Relaxed crystal structures

Ga24MoB7N32 (P1), relaxed in r2SCAN:
{"group": "P1", "cell": {"a": 9.757, "b": 9.709, "c": 9.482, "alpha": 80.51, "beta": 69.02, "gamma": 119.05}, "sites": [["Ga", "1a", 0.7498, 0.6248, 0.6249], ["Ga", "1a", 0.3225, 0.3781, 0.7701], ["Ga", "1a", 0.4797, 0.4993, -0.0152], ["Ga", "1a", 1.0017, 1.0018, 0.9696], ["Ga", "1a", 0.5737, 0.7566, 0.1451], ["Ga", "1a", 0.7398, 0.8558, 0.3597], ["Ga", "1a", 0.2477, 0.3753, 0.3506], ["Ga", "1a", 0.84, 0.1217, 0.5117], ["Ga", "1a", 0.9981, 0.2428, 0.7239], ["Ga", "1a", 0.5004, 0.7576, 0.7252], ["Ga", "1a", 0.0861, 0.5142, 0.8822], ["Ga", "1a", 0.2364, 0.627, 0.104], ["Ga", "1a", 0.7668, 0.133, 0.0984], ["Ga", "1a", 0.3447, 0.8791, 0.2583], ["Ga", "1a", 0.4994, 0.9848, 0.4702], ["Ga", "1a", 1.0215, 0.5222, 0.4712], ["Ga", "1a", 0.6049, 0.2503, 0.6262], ["Ga", "1a", 0.7641, 0.3706, 0.8409], ["Ga", "1a", 0.2593, 0.8861, 0.8456], ["Ga", "1a", 0.8226, 0.6326, 0.0019], ["Ga", "1a", 0.9787, 0.74, 0.2274], ["Ga", "1a", 0.525, 0.2644, 0.2299], ["Ga", "1a", 0.0898, 0.9847, 0.3937], ["Ga", "1a", 0.2592, 0.1228, 0.5957], ["Mo", "1a", 0.3839, 0.175, -0.0186], ["B", "1a", 0.5753, 0.5234, 0.3384], ["B", "1a", 0.7676, 0.8627, 0.8114], ["B", "1a", 0.0792, 0.1977, 0.1611], ["B", "1a", 0.3354, 0.6212, 0.5117], ["B", "1a", 0.5863, 0.9957, 0.8918], ["B", "1a", 0.8527, 0.3427, 0.2662], ["B", "1a", 0.043, 0.7464, 0.6737], ["N", "1a", 0.1477, 0.1854, 0.756], ["N", "1a", 0.255, 0.3112, 0.0087], ["N", "1a", 0.4182, 0.3414, 0.3846], ["N", "1a", 0.5415, 0.3952, 0.7007], ["N", "1a", 0.382, 0.5653, 0.1466], ["N", "1a", 0.535, 0.6525, 0.3703], ["N", "1a", 0.6531, 0.7119, 0.7808], ["N", "1a", 0.7997, 0.8236, 0.9509], ["N", "1a", 0.6504, 0.9355, 0.512], ["N", "1a", 0.791, 0.0306, 0.7445], ["N", "1a", 0.9144, 0.0676, 0.1499], ["N", "1a", 0.0658, 0.1784, 0.3316], ["N", "1a", 0.907, 0.3128, 0.8867], ["N", "1a", 0.0234, 0.4543, 0.1131], ["N", "1a", 0.1618, 0.4515, 0.5171], ["N", "1a", 0.3165, 0.5741, 0.6988], ["N", "1a", 0.1395, 0.6981, 0.2627], ["N", "1a", 0.348, 0.7834, 0.4496], ["N", "1a", 0.4136, 0.8324, 0.8922], ["N", "1a", 0.5755, 0.9532, 0.0687], ["N", "1a", 0.409, 0.0647, 0.6266], ["N", "1a", 0.5989, 0.1586, 0.8321], ["N", "1a", 0.6809, 0.2075, 0.2665], ["N", "1a", 0.8365, 0.325, 0.4399], ["N", "1a", 0.6287, 0.423, 0.0059], ["N", "1a", 0.7591, 0.5802, 0.2287], ["N", "1a", 0.9224, 0.5894, 0.6473], ["N", "1a", 0.0582, 0.7012, 0.8274], ["N", "1a", 0.8824, 0.7961, 0.4053], ["N", "1a", 0.0848, 0.913, 0.5955], ["N", "1a", 0.148, 0.9436, 0.0129], ["N", "1a", 0.329, 0.069, 0.2275]]}

ScGa24B7N32 (P1), no spin, relaxed in r2SCAN:
{"group": "P1", "cell": {"a": 9.749, "b": 9.703, "c": 9.48, "alpha": 80.46, "beta": 69, "gamma": 118.86}, "sites": [["Ga", "1a", 0.7498, 0.6248, 0.6249], ["Ga", "1a", 0.3234, 0.3759, 0.7715], ["Ga", "1a", 0.4799, 0.4946, -0.0141], ["Ga", "1a", 0.9986, 0.9989, 0.9717], ["Ga", "1a", 0.5714, 0.7532, 0.1466], ["Ga", "1a", 0.7386, 0.8543, 0.3611], ["Ga", "1a", 0.2462, 0.3734, 0.3521], ["Ga", "1a", 0.8379, 0.1191, 0.5144], ["Ga", "1a", 0.9966, 0.2408, 0.7259], ["Ga", "1a", 0.4989, 0.7545, 0.7276], ["Ga", "1a", 0.0835, 0.5104, 0.8842], ["Ga", "1a", 0.2354, 0.6244, 0.1056], ["Ga", "1a", 0.7646, 0.1308, 0.0999], ["Ga", "1a", 0.3427, 0.8755, 0.2628], ["Ga", "1a", 0.4985, 0.9833, 0.4724], ["Ga", "1a", 1.0195, 0.5193, 0.4739], ["Ga", "1a", 0.6037, 0.2502, 0.6278], ["Ga", "1a", 0.7592, 0.3684, 0.8438], ["Ga", "1a", 0.2562, 0.881, 0.846], ["Ga", "1a", 0.8219, 0.6307, 0.0051], ["Ga", "1a", 0.974, 0.7336, 0.2315], ["Ga", "1a", 0.5254, 0.2639, 0.2317], ["Ga", "1a", 0.0894, 0.9833, 0.3957], ["Ga", "1a", 0.2572, 0.1204, 0.5975], ["Sc", "1a", 0.3688, 0.154, -0.0081], ["B", "1a", 0.5725, 0.5201, 0.3421], ["B", "1a", 0.7658, 0.86, 0.8139], ["B", "1a", 0.078, 0.1963, 0.1624], ["B", "1a", 0.3346, 0.6188, 0.514], ["B", "1a", 0.5848, 0.9944, 0.893], ["B", "1a", 0.8515, 0.3401, 0.2684], ["B", "1a", 0.0409, 0.7436, 0.6757], ["N", "1a", 0.1466, 0.1833, 0.7587], ["N", "1a", 0.2558, 0.3027, 0.0111], ["N", "1a", 0.4158, 0.3388, 0.3873], ["N", "1a", 0.5443, 0.3978, 0.6986], ["N", "1a", 0.3811, 0.562, 0.147], ["N", "1a", 0.5332, 0.6504, 0.3726], ["N", "1a", 0.6518, 0.7096, 0.7833], ["N", "1a", 0.798, 0.8214, 0.9535], ["N", "1a", 0.6489, 0.9329, 0.5146], ["N", "1a", 0.789, 0.0283, 0.7471], ["N", "1a", 0.9133, 0.0666, 0.1513], ["N", "1a", 0.064, 0.177, 0.3332], ["N", "1a", 0.9036, 0.3103, 0.8883], ["N", "1a", 0.0225, 0.4509, 0.1152], ["N", "1a", 0.1608, 0.4495, 0.519], ["N", "1a", 0.3148, 0.5707, 0.702], ["N", "1a", 0.1384, 0.6956, 0.265], ["N", "1a", 0.3463, 0.7811, 0.4533], ["N", "1a", 0.4118, 0.83, 0.8941], ["N", "1a", 0.5732, 0.9505, 0.0709], ["N", "1a", 0.4077, 0.0633, 0.6289], ["N", "1a", 0.5944, 0.1564, 0.8347], ["N", "1a", 0.6802, 0.2053, 0.2687], ["N", "1a", 0.8349, 0.3228, 0.4422], ["N", "1a", 0.631, 0.424, 0.0089], ["N", "1a", 0.7557, 0.5754, 0.2334], ["N", "1a", 0.9209, 0.5875, 0.649], ["N", "1a", 0.0569, 0.6983, 0.8289], ["N", "1a", 0.8833, 0.7965, 0.4054], ["N", "1a", 0.0821, 0.9105, 0.5984], ["N", "1a", 0.1397, 0.9335, 0.0165], ["N", "1a", 0.3303, 0.0678, 0.2311]]}

AuGa24B7N32 (P1), relaxed in r2SCAN:
{"group": "P1", "cell": {"a": 9.832, "b": 9.481, "c": 9.429, "alpha": 79.87, "beta": 70.24, "gamma": 117.93}, "sites": [["Ga", "1a", 0.7498, 0.6248, 0.6249], ["Ga", "1a", 0.3222, 0.3672, 0.7856], ["Ga", "1a", 0.483, 0.4815, 0.0068], ["Ga", "1a", 0.9923, 0.9895, 0.9953], ["Ga", "1a", 0.5813, 0.7363, 0.1624], ["Ga", "1a", 0.7554, 0.8557, 0.3673], ["Ga", "1a", 0.2512, 0.3708, 0.3787], ["Ga", "1a", 0.8442, 0.1135, 0.5253], ["Ga", "1a", 0.9938, 0.2223, 0.747], ["Ga", "1a", 0.501, 0.7497, 0.7475], ["Ga", "1a", 0.0743, 0.4837, 0.9158], ["Ga", "1a", 0.2345, 0.6, 0.1301], ["Ga", "1a", 0.7537, 0.1167, 0.1208], ["Ga", "1a", 0.3374, 0.8589, 0.2896], ["Ga", "1a", 0.5073, 0.9784, 0.4892], ["Ga", "1a", 1.0029, 0.4978, 0.5001], ["Ga", "1a", 0.5948, 0.2417, 0.6409], ["Ga", "1a", 0.7458, 0.351, 0.8739], ["Ga", "1a", 0.247, 0.8622, 0.8627], ["Ga", "1a", 0.8326, 0.6128, 0.0315], ["Ga", "1a", 0.986, 0.7153, 0.2503], ["Ga", "1a", 0.5228, 0.2599, 0.2603], ["Ga", "1a", 0.089, 0.9881, 0.4073], ["Ga", "1a", 0.247, 0.0986, 0.6222], ["Au", "1a", 0.348, 0.1397, 0.0136], ["B", "1a", 0.5325, 0.4801, 0.4518], ["B", "1a", 0.7767, 0.8497, 0.823], ["B", "1a", 0.0714, 0.2394, 0.1678], ["B", "1a", 0.2799, 0.6015, 0.5769], ["B", "1a", 0.5273, 0.9695, 0.9498], ["B", "1a", 0.8394, 0.3579, 0.2819], ["B", "1a", 0.0271, 0.7227, 0.6973], ["N", "1a", 0.1472, 0.1694, 0.782], ["N", "1a", 0.2596, 0.3086, 0.02], ["N", "1a", 0.4082, 0.323, 0.4278], ["N", "1a", 0.5548, 0.4356, 0.6088], ["N", "1a", 0.3882, 0.5503, 0.1681], ["N", "1a", 0.5945, 0.6518, 0.3543], ["N", "1a", 0.6484, 0.6906, 0.7998], ["N", "1a", 0.8005, 0.8057, 0.9736], ["N", "1a", 0.6533, 0.9205, 0.5317], ["N", "1a", 0.8322, 0.022, 0.7318], ["N", "1a", 0.9115, 0.0668, 0.1635], ["N", "1a", 0.0689, 0.1861, 0.3467], ["N", "1a", 0.8954, 0.2932, 0.9072], ["N", "1a", 0.0371, 0.3927, 0.143], ["N", "1a", 0.1546, 0.4432, 0.5511], ["N", "1a", 0.3022, 0.5634, 0.7305], ["N", "1a", 0.1464, 0.677, 0.2874], ["N", "1a", 0.3445, 0.7729, 0.4802], ["N", "1a", 0.3999, 0.8147, 0.9234], ["N", "1a", 0.5588, 0.9339, 0.0967], ["N", "1a", 0.403, 0.0457, 0.6509], ["N", "1a", 0.58, 0.1462, 0.8578], ["N", "1a", 0.6736, 0.193, 0.2878], ["N", "1a", 0.8231, 0.3117, 0.4701], ["N", "1a", 0.6342, 0.4165, 0.0363], ["N", "1a", 0.8364, 0.5164, 0.2261], ["N", "1a", 0.899, 0.5649, 0.6733], ["N", "1a", 0.0534, 0.6784, 0.8443], ["N", "1a", 0.9019, 0.7967, 0.4076], ["N", "1a", 0.0798, 0.8953, 0.6123], ["N", "1a", 0.1198, 0.9011, 0.0363], ["N", "1a", 0.3238, 0.0558, 0.2723]]}

Ga24OsB7N32 (P1), relaxed in r2SCAN:
{"group": "P1", "cell": {"a": 9.701, "b": 9.692, "c": 9.404, "alpha": 80.33, "beta": 69.21, "gamma": 118.68}, "sites": [["Ga", "1a", 0.7498, 0.6248, 0.6249], ["Ga", "1a", 0.3268, 0.3719, 0.7763], ["Ga", "1a", 0.4789, 0.4864, 0.0025], ["Ga", "1a", 0.9963, 0.9919, 0.9892], ["Ga", "1a", 0.5693, 0.7427, 0.1697], ["Ga", "1a", 0.7385, 0.8516, 0.375], ["Ga", "1a", 0.2529, 0.3702, 0.3692], ["Ga", "1a", 0.8398, 0.1153, 0.5282], ["Ga", "1a", 0.9932, 0.2339, 0.7423], ["Ga", "1a", 0.497, 0.7482, 0.744], ["Ga", "1a", 0.0793, 0.5032, 0.9013], ["Ga", "1a", 0.235, 0.6172, 0.123], ["Ga", "1a", 0.7624, 0.1248, 0.1149], ["Ga", "1a", 0.3428, 0.8686, 0.2791], ["Ga", "1a", 0.4978, 0.9773, 0.4891], ["Ga", "1a", 1.0177, 0.5124, 0.492], ["Ga", "1a", 0.5997, 0.2507, 0.6343], ["Ga", "1a", 0.7499, 0.3594, 0.8642], ["Ga", "1a", 0.2547, 0.8739, 0.8625], ["Ga", "1a", 0.8141, 0.6205, 0.0333], ["Ga", "1a", 0.9764, 0.728, 0.2468], ["Ga", "1a", 0.5291, 0.2646, 0.2558], ["Ga", "1a", 0.0898, 0.9834, 0.4108], ["Ga", "1a", 0.2495, 0.1088, 0.6168], ["Os", "1a", 0.3608, 0.1398, 0.0259], ["B", "1a", 0.5707, 0.4979, 0.4095], ["B", "1a", 0.7635, 0.851, 0.83], ["B", "1a", 0.0802, 0.1901, 0.174], ["B", "1a", 0.3374, 0.6153, 0.5311], ["B", "1a", 0.5778, 0.9848, 0.9099], ["B", "1a", 0.8522, 0.3348, 0.285], ["B", "1a", 0.0296, 0.7332, 0.6967], ["N", "1a", 0.1415, 0.1745, 0.7773], ["N", "1a", 0.2628, 0.2953, 0.0191], ["N", "1a", 0.4106, 0.3262, 0.416], ["N", "1a", 0.5628, 0.4372, 0.6038], ["N", "1a", 0.3822, 0.5558, 0.1627], ["N", "1a", 0.5299, 0.6446, 0.3969], ["N", "1a", 0.6503, 0.6996, 0.7963], ["N", "1a", 0.795, 0.813, 0.9716], ["N", "1a", 0.6495, 0.9284, 0.5313], ["N", "1a", 0.7839, 0.0205, 0.7647], ["N", "1a", 0.9146, 0.0636, 0.1646], ["N", "1a", 0.069, 0.1768, 0.3447], ["N", "1a", 0.899, 0.3045, 0.9035], ["N", "1a", 0.0238, 0.4429, 0.1314], ["N", "1a", 0.1603, 0.4438, 0.5361], ["N", "1a", 0.3109, 0.5645, 0.7218], ["N", "1a", 0.1393, 0.6898, 0.2823], ["N", "1a", 0.342, 0.7749, 0.4736], ["N", "1a", 0.4098, 0.8232, 0.9112], ["N", "1a", 0.5709, 0.9435, 0.0873], ["N", "1a", 0.4036, 0.0544, 0.6462], ["N", "1a", 0.5819, 0.1509, 0.8534], ["N", "1a", 0.6817, 0.1993, 0.2855], ["N", "1a", 0.8341, 0.3169, 0.4602], ["N", "1a", 0.6251, 0.4136, 0.0311], ["N", "1a", 0.7549, 0.5621, 0.261], ["N", "1a", 0.9076, 0.5768, 0.6676], ["N", "1a", 0.0485, 0.6893, 0.8495], ["N", "1a", 0.8932, 0.8037, 0.4107], ["N", "1a", 0.0743, 0.9009, 0.6172], ["N", "1a", 0.1461, 0.9333, 0.0301], ["N", "1a", 0.334, 0.0662, 0.2501]]}

Ga24ReB7N32 (P1), relaxed in r2SCAN:
{"group": "P1", "cell": {"a": 9.673, "b": 9.609, "c": 9.425, "alpha": 80.2, "beta": 69.12, "gamma": 118.19}, "sites": [["Ga", "1a", 0.7498, 0.6248, 0.6249], ["Ga", "1a", 0.3289, 0.3704, 0.7755], ["Ga", "1a", 0.4796, 0.4819, 0.0009], ["Ga", "1a", 0.9968, 0.9949, 0.9933], ["Ga", "1a", 0.5703, 0.7408, 0.1707], ["Ga", "1a", 0.7409, 0.8555, 0.3722], ["Ga", "1a", 0.2521, 0.3679, 0.372], ["Ga", "1a", 0.8377, 0.1099, 0.5344], ["Ga", "1a", 0.9917, 0.2323, 0.744], ["Ga", "1a", 0.4957, 0.7449, 0.745], ["Ga", "1a", 0.0801, 0.4951, 0.9017], ["Ga", "1a", 0.2361, 0.6066, 0.1244], ["Ga", "1a", 0.7537, 0.1183, 0.1151], ["Ga", "1a", 0.3354, 0.8607, 0.2811], ["Ga", "1a", 0.4941, 0.9734, 0.492], ["Ga", "1a", 1.0144, 0.5079, 0.4941], ["Ga", "1a", 0.5956, 0.2481, 0.6363], ["Ga", "1a", 0.7441, 0.357, 0.8659], ["Ga", "1a", 0.2516, 0.872, 0.8664], ["Ga", "1a", 0.8138, 0.6206, 0.0344], ["Ga", "1a", 0.9756, 0.7282, 0.2465], ["Ga", "1a", 0.5323, 0.2667, 0.2601], ["Ga", "1a", 0.0865, 0.9859, 0.4117], ["Ga", "1a", 0.2465, 0.1054, 0.6191], ["Re", "1a", 0.3575, 0.1399, 0.0381], ["B", "1a", 0.5714, 0.4968, 0.4127], ["B", "1a", 0.7612, 0.8493, 0.8334], ["B", "1a", 0.0699, 0.2282, 0.1658], ["B", "1a", 0.3361, 0.6137, 0.5315], ["B", "1a", 0.5717, 0.9807, 0.9128], ["B", "1a", 0.8484, 0.3149, 0.2953], ["B", "1a", 0.0289, 0.7296, 0.6982], ["N", "1a", 0.1405, 0.1732, 0.7786], ["N", "1a", 0.2627, 0.2972, 0.015], ["N", "1a", 0.41, 0.3245, 0.4202], ["N", "1a", 0.5646, 0.4386, 0.6005], ["N", "1a", 0.387, 0.5527, 0.1636], ["N", "1a", 0.5311, 0.6453, 0.3971], ["N", "1a", 0.6513, 0.699, 0.7974], ["N", "1a", 0.7962, 0.8144, 0.9726], ["N", "1a", 0.6476, 0.9261, 0.5339], ["N", "1a", 0.7781, 0.0187, 0.7698], ["N", "1a", 0.9078, 0.0664, 0.1639], ["N", "1a", 0.0663, 0.1801, 0.3485], ["N", "1a", 0.8942, 0.3018, 0.9053], ["N", "1a", 0.0347, 0.392, 0.1437], ["N", "1a", 0.1602, 0.4432, 0.5377], ["N", "1a", 0.3111, 0.5633, 0.7206], ["N", "1a", 0.1348, 0.6799, 0.2803], ["N", "1a", 0.339, 0.7737, 0.4739], ["N", "1a", 0.4042, 0.8162, 0.9144], ["N", "1a", 0.5633, 0.939, 0.0888], ["N", "1a", 0.4008, 0.0506, 0.649], ["N", "1a", 0.574, 0.1501, 0.8551], ["N", "1a", 0.6833, 0.1966, 0.2875], ["N", "1a", 0.8301, 0.3123, 0.4629], ["N", "1a", 0.627, 0.4126, 0.0356], ["N", "1a", 0.7561, 0.5592, 0.2614], ["N", "1a", 0.9067, 0.5744, 0.6684], ["N", "1a", 0.0475, 0.6837, 0.8542], ["N", "1a", 0.8933, 0.8037, 0.4108], ["N", "1a", 0.0732, 0.8982, 0.6179], ["N", "1a", 0.1449, 0.9331, 0.0332], ["N", "1a", 0.3359, 0.067, 0.2533]]}

Ga24RuB7N32 (P1), relaxed in r2SCAN:
{"group": "P1", "cell": {"a": 9.687, "b": 9.632, "c": 9.395, "alpha": 80.16, "beta": 69.35, "gamma": 118.44}, "sites": [["Ga", "1a", 0.7498, 0.6248, 0.6249], ["Ga", "1a", 0.3273, 0.3703, 0.7764], ["Ga", "1a", 0.4772, 0.4842, 0.0023], ["Ga", "1a", 0.996, 0.9946, 0.9931], ["Ga", "1a", 0.5701, 0.7413, 0.1707], ["Ga", "1a", 0.7398, 0.8546, 0.3724], ["Ga", "1a", 0.2511, 0.3674, 0.3721], ["Ga", "1a", 0.8376, 0.1102, 0.5332], ["Ga", "1a", 0.9917, 0.2313, 0.7435], ["Ga", "1a", 0.4958, 0.7457, 0.7442], ["Ga", "1a", 0.0801, 0.4951, 0.9022], ["Ga", "1a", 0.2343, 0.6067, 0.1246], ["Ga", "1a", 0.7537, 0.1182, 0.1151], ["Ga", "1a", 0.3359, 0.8627, 0.2787], ["Ga", "1a", 0.493, 0.9728, 0.491], ["Ga", "1a", 1.0146, 0.508, 0.4934], ["Ga", "1a", 0.5954, 0.2459, 0.637], ["Ga", "1a", 0.746, 0.3555, 0.8652], ["Ga", "1a", 0.2512, 0.8714, 0.8661], ["Ga", "1a", 0.8115, 0.6181, 0.0345], ["Ga", "1a", 0.9742, 0.7273, 0.2479], ["Ga", "1a", 0.5237, 0.2595, 0.2561], ["Ga", "1a", 0.0878, 0.9874, 0.4081], ["Ga", "1a", 0.2464, 0.1048, 0.6184], ["Ru", "1a", 0.3557, 0.1416, 0.0266], ["B", "1a", 0.5708, 0.4952, 0.4105], ["B", "1a", 0.7621, 0.8493, 0.8322], ["B", "1a", 0.07, 0.228, 0.1668], ["B", "1a", 0.3351, 0.6127, 0.5314], ["B", "1a", 0.5716, 0.9813, 0.9135], ["B", "1a", 0.8458, 0.3161, 0.2943], ["B", "1a", 0.0284, 0.729, 0.6978], ["N", "1a", 0.141, 0.1728, 0.7777], ["N", "1a", 0.2603, 0.2993, 0.0176], ["N", "1a", 0.41, 0.3231, 0.4171], ["N", "1a", 0.5628, 0.4353, 0.6045], ["N", "1a", 0.3853, 0.5537, 0.1645], ["N", "1a", 0.5304, 0.6434, 0.3973], ["N", "1a", 0.6502, 0.6984, 0.7971], ["N", "1a", 0.7955, 0.8129, 0.9729], ["N", "1a", 0.647, 0.9265, 0.5326], ["N", "1a", 0.7814, 0.0182, 0.7672], ["N", "1a", 0.9075, 0.0664, 0.1636], ["N", "1a", 0.0653, 0.1806, 0.3478], ["N", "1a", 0.8956, 0.3016, 0.9044], ["N", "1a", 0.0317, 0.3939, 0.1436], ["N", "1a", 0.1594, 0.4424, 0.5375], ["N", "1a", 0.3105, 0.5631, 0.7206], ["N", "1a", 0.1341, 0.6801, 0.2797], ["N", "1a", 0.3389, 0.7725, 0.4724], ["N", "1a", 0.404, 0.8162, 0.914], ["N", "1a", 0.564, 0.9388, 0.0885], ["N", "1a", 0.4, 0.0497, 0.6486], ["N", "1a", 0.578, 0.1482, 0.8542], ["N", "1a", 0.6798, 0.1969, 0.2858], ["N", "1a", 0.8287, 0.3118, 0.4623], ["N", "1a", 0.6238, 0.4114, 0.0312], ["N", "1a", 0.7552, 0.5586, 0.2613], ["N", "1a", 0.9061, 0.5733, 0.6681], ["N", "1a", 0.0462, 0.6826, 0.855], ["N", "1a", 0.892, 0.8035, 0.4109], ["N", "1a", 0.0734, 0.8974, 0.6166], ["N", "1a", 0.1424, 0.931, 0.0337], ["N", "1a", 0.3282, 0.0611, 0.2505]]}

PtGa24B7N32 (P1), relaxed in r2SCAN:
{"group": "P1", "cell": {"a": 9.648, "b": 9.713, "c": 9.409, "alpha": 80.34, "beta": 69.07, "gamma": 118.67}, "sites": [["Ga", "1a", 0.7498, 0.6248, 0.6249], ["Ga", "1a", 0.3307, 0.3765, 0.7822], ["Ga", "1a", 0.4856, 0.4952, 0.0037], ["Ga", "1a", 1.0016, 0.9959, 0.9927], ["Ga", "1a", 0.5805, 0.7496, 0.1663], ["Ga", "1a", 0.7418, 0.8564, 0.378], ["Ga", "1a", 0.2585, 0.3768, 0.3706], ["Ga", "1a", 0.8449, 0.122, 0.5316], ["Ga", "1a", 0.9983, 0.2388, 0.7435], ["Ga", "1a", 0.5078, 0.7532, 0.7461], ["Ga", "1a", 0.0872, 0.5095, 0.9012], ["Ga", "1a", 0.2417, 0.6233, 0.1236], ["Ga", "1a", 0.7693, 0.1302, 0.1166], ["Ga", "1a", 0.3507, 0.8744, 0.2787], ["Ga", "1a", 0.5023, 0.9806, 0.4897], ["Ga", "1a", 1.0242, 0.5183, 0.4937], ["Ga", "1a", 0.6002, 0.2513, 0.6358], ["Ga", "1a", 0.7561, 0.362, 0.8654], ["Ga", "1a", 0.2631, 0.8794, 0.8629], ["Ga", "1a", 0.8159, 0.6199, 0.0428], ["Ga", "1a", 0.985, 0.7358, 0.2495], ["Ga", "1a", 0.5268, 0.2619, 0.2619], ["Ga", "1a", 0.086, 0.9872, 0.4224], ["Ga", "1a", 0.2461, 0.1134, 0.6233], ["Pt", "1a", 0.3745, 0.1546, 0.014], ["B", "1a", 0.5744, 0.5005, 0.4152], ["B", "1a", 0.8132, 0.8596, 0.8036], ["B", "1a", 0.0849, 0.1954, 0.1784], ["B", "1a", 0.3444, 0.6204, 0.5321], ["B", "1a", 0.5944, 0.9889, 0.9058], ["B", "1a", 0.8571, 0.341, 0.2861], ["B", "1a", 0.0139, 0.7317, 0.7143], ["N", "1a", 0.1455, 0.1809, 0.7837], ["N", "1a", 0.2657, 0.3036, 0.0236], ["N", "1a", 0.4137, 0.3298, 0.4193], ["N", "1a", 0.5651, 0.4383, 0.6048], ["N", "1a", 0.3884, 0.562, 0.1647], ["N", "1a", 0.5357, 0.6488, 0.3985], ["N", "1a", 0.6588, 0.6985, 0.7946], ["N", "1a", 0.8045, 0.8133, 0.9757], ["N", "1a", 0.6547, 0.9343, 0.5342], ["N", "1a", 0.7975, 0.025, 0.7617], ["N", "1a", 0.9196, 0.0676, 0.1682], ["N", "1a", 0.0738, 0.1827, 0.3475], ["N", "1a", 0.9059, 0.3103, 0.9053], ["N", "1a", 0.0296, 0.4502, 0.1316], ["N", "1a", 0.1659, 0.4494, 0.5386], ["N", "1a", 0.3189, 0.5709, 0.7229], ["N", "1a", 0.1457, 0.6945, 0.284], ["N", "1a", 0.3483, 0.7789, 0.4739], ["N", "1a", 0.4181, 0.8276, 0.9114], ["N", "1a", 0.581, 0.9492, 0.0864], ["N", "1a", 0.4005, 0.0553, 0.6462], ["N", "1a", 0.5943, 0.1531, 0.8489], ["N", "1a", 0.6865, 0.204, 0.2874], ["N", "1a", 0.8387, 0.3227, 0.4613], ["N", "1a", 0.6236, 0.4101, 0.0352], ["N", "1a", 0.7613, 0.5642, 0.2668], ["N", "1a", 0.9112, 0.5843, 0.6715], ["N", "1a", 0.0515, 0.6941, 0.8518], ["N", "1a", 0.8976, 0.8082, 0.4132], ["N", "1a", 0.0228, 0.8977, 0.6598], ["N", "1a", 0.1556, 0.9403, 0.0303], ["N", "1a", 0.3259, 0.0567, 0.2798]]}

PdGa24B7N32 (P1), relaxed in r2SCAN:
{"group": "P1", "cell": {"a": 9.703, "b": 9.647, "c": 9.397, "alpha": 80.11, "beta": 69.41, "gamma": 118.58}, "sites": [["Ga", "1a", 0.7498, 0.6248, 0.6249], ["Ga", "1a", 0.3261, 0.3685, 0.7773], ["Ga", "1a", 0.4755, 0.4833, 0.0042], ["Ga", "1a", 0.9937, 0.9947, 0.9921], ["Ga", "1a", 0.569, 0.7407, 0.1716], ["Ga", "1a", 0.7392, 0.8543, 0.373], ["Ga", "1a", 0.2503, 0.3667, 0.3728], ["Ga", "1a", 0.8364, 0.1097, 0.5337], ["Ga", "1a", 0.9909, 0.2308, 0.7432], ["Ga", "1a", 0.4948, 0.7446, 0.7441], ["Ga", "1a", 0.0797, 0.494, 0.9025], ["Ga", "1a", 0.2336, 0.6066, 0.125], ["Ga", "1a", 0.7525, 0.1175, 0.1158], ["Ga", "1a", 0.3364, 0.8645, 0.278], ["Ga", "1a", 0.4924, 0.9723, 0.4899], ["Ga", "1a", 1.0148, 0.5084, 0.4929], ["Ga", "1a", 0.5944, 0.2447, 0.6372], ["Ga", "1a", 0.7453, 0.3539, 0.8661], ["Ga", "1a", 0.2519, 0.8706, 0.8638], ["Ga", "1a", 0.8122, 0.6188, 0.0341], ["Ga", "1a", 0.9759, 0.7296, 0.2478], ["Ga", "1a", 0.5215, 0.2576, 0.256], ["Ga", "1a", 0.089, 0.9887, 0.407], ["Ga", "1a", 0.2459, 0.1043, 0.6179], ["Pd", "1a", 0.3612, 0.1511, 0.0064], ["B", "1a", 0.5706, 0.4958, 0.4101], ["B", "1a", 0.7611, 0.8479, 0.8323], ["B", "1a", 0.0682, 0.2276, 0.1686], ["B", "1a", 0.3344, 0.6118, 0.5318], ["B", "1a", 0.5729, 0.9801, 0.913], ["B", "1a", 0.8452, 0.3158, 0.2943], ["B", "1a", 0.0267, 0.7279, 0.6987], ["N", "1a", 0.1403, 0.1727, 0.7766], ["N", "1a", 0.2556, 0.2993, 0.02], ["N", "1a", 0.411, 0.324, 0.4163], ["N", "1a", 0.5625, 0.4349, 0.6054], ["N", "1a", 0.3841, 0.5532, 0.1651], ["N", "1a", 0.5302, 0.6429, 0.3976], ["N", "1a", 0.6485, 0.6968, 0.7976], ["N", "1a", 0.7938, 0.8116, 0.9733], ["N", "1a", 0.646, 0.9261, 0.5326], ["N", "1a", 0.7803, 0.0166, 0.7677], ["N", "1a", 0.9063, 0.0656, 0.164], ["N", "1a", 0.0637, 0.18, 0.349], ["N", "1a", 0.895, 0.3005, 0.9044], ["N", "1a", 0.031, 0.3938, 0.1439], ["N", "1a", 0.1586, 0.4418, 0.5374], ["N", "1a", 0.3096, 0.5616, 0.7209], ["N", "1a", 0.1343, 0.6809, 0.2789], ["N", "1a", 0.3387, 0.771, 0.4721], ["N", "1a", 0.4032, 0.8149, 0.9137], ["N", "1a", 0.5637, 0.9376, 0.0888], ["N", "1a", 0.3996, 0.0493, 0.647], ["N", "1a", 0.5803, 0.1451, 0.8523], ["N", "1a", 0.6798, 0.1975, 0.2852], ["N", "1a", 0.8283, 0.3116, 0.4622], ["N", "1a", 0.6242, 0.4122, 0.0304], ["N", "1a", 0.7563, 0.5609, 0.2609], ["N", "1a", 0.905, 0.5721, 0.6686], ["N", "1a", 0.0456, 0.681, 0.8552], ["N", "1a", 0.8921, 0.8041, 0.4108], ["N", "1a", 0.0693, 0.8956, 0.6197], ["N", "1a", 0.1393, 0.9291, 0.0295], ["N", "1a", 0.3261, 0.0573, 0.2617]]}
